Relaxed point defects in ZnMoN2 (P63mc)

Each is one defect in a periodic cell, named by the atoms that it adds and removes. Nearby atoms may have rearranged, and its site needn't be the most stable one. Unless it was free, the lattice is the bulk crystal's, which may come from another functional.

One interstitial Fe atom (FeMo18N36Zn18, net moment 2 μB), relaxed in r2SCAN with the lattice free:
73
Lattice="4.381 7.5881 0 4.381 -7.5881 -0.0001 -0.0001 0.0001 -11.5604" pbc="T T T"
Zn 4.382 -5.813 -11.445
Zn 1.54 -0.889 -11.444
Zn 7.225 -0.889 -11.444
N 4.382 0.841 -10.268
N 2.921 3.372 -10.268
N 5.843 3.372 -10.268
N 4.382 -4.204 -10.244
N 2.933 -1.694 -10.244
N 5.832 -1.694 -10.244
N 1.488 0.857 -10.164
N 7.277 0.857 -10.164
N 4.382 5.87 -10.164
Mo 4.383 -5.902 -8.873
Mo 2.921 -3.374 -8.916
Mo 5.844 -3.374 -8.916
Mo 1.463 -0.845 -8.873
Mo 4.383 -0.843 -8.916
Mo 7.302 -0.845 -8.873
Mo 2.928 1.688 -8.902
Mo 5.837 1.688 -8.902
Mo 4.383 4.208 -8.902
N 4.383 -4.203 -7.691
N 2.934 -1.694 -7.691
N 5.831 -1.694 -7.691
N 1.471 0.847 -7.673
N 4.383 0.834 -7.695
N 7.294 0.847 -7.673
N 2.916 3.375 -7.695
N 5.849 3.375 -7.695
N 4.383 5.89 -7.673
Zn 4.383 -4.204 -5.806
Zn 2.933 -1.693 -5.806
Zn 5.832 -1.693 -5.806
Zn 1.464 0.843 -5.815
Zn 4.383 0.835 -5.813
Zn 7.301 0.843 -5.815
Zn 2.916 3.375 -5.813
Zn 5.849 3.375 -5.813
Zn 4.383 5.898 -5.815
N 4.383 -5.88 -4.537
N 2.926 -3.372 -4.488
N 5.84 -3.372 -4.488
N 1.481 -0.856 -4.537
N 7.284 -0.856 -4.537
N 4.383 -0.848 -4.488
N 2.946 1.699 -4.526
N 5.819 1.699 -4.526
N 4.383 4.187 -4.526
Mo 4.383 -4.206 -3.154
Mo 2.931 -1.693 -3.154
Mo 5.834 -1.693 -3.154
Mo 4.383 0.849 -3.166
Mo 1.497 0.863 -3.238
Mo 7.268 0.863 -3.238
Mo 2.928 3.368 -3.166
Mo 5.837 3.368 -3.166
Mo 4.383 5.86 -3.238
N 4.383 -5.861 -1.956
N 1.498 -0.865 -1.956
N 7.267 -0.865 -1.956
N 2.924 1.686 -1.952
N 5.841 1.686 -1.952
N 4.383 4.213 -1.952
N 2.921 -3.374 -1.933
N 5.844 -3.374 -1.933
N 4.383 -0.843 -1.933
Fe 0.002 -0.001 -1.346
Zn 2.904 -3.384 -0.022
Zn 5.861 -3.384 -0.022
Zn 4.383 -0.823 -0.022
Zn 2.893 1.669 -0.025
Zn 5.872 1.669 -0.025
Zn 4.383 4.248 -0.025
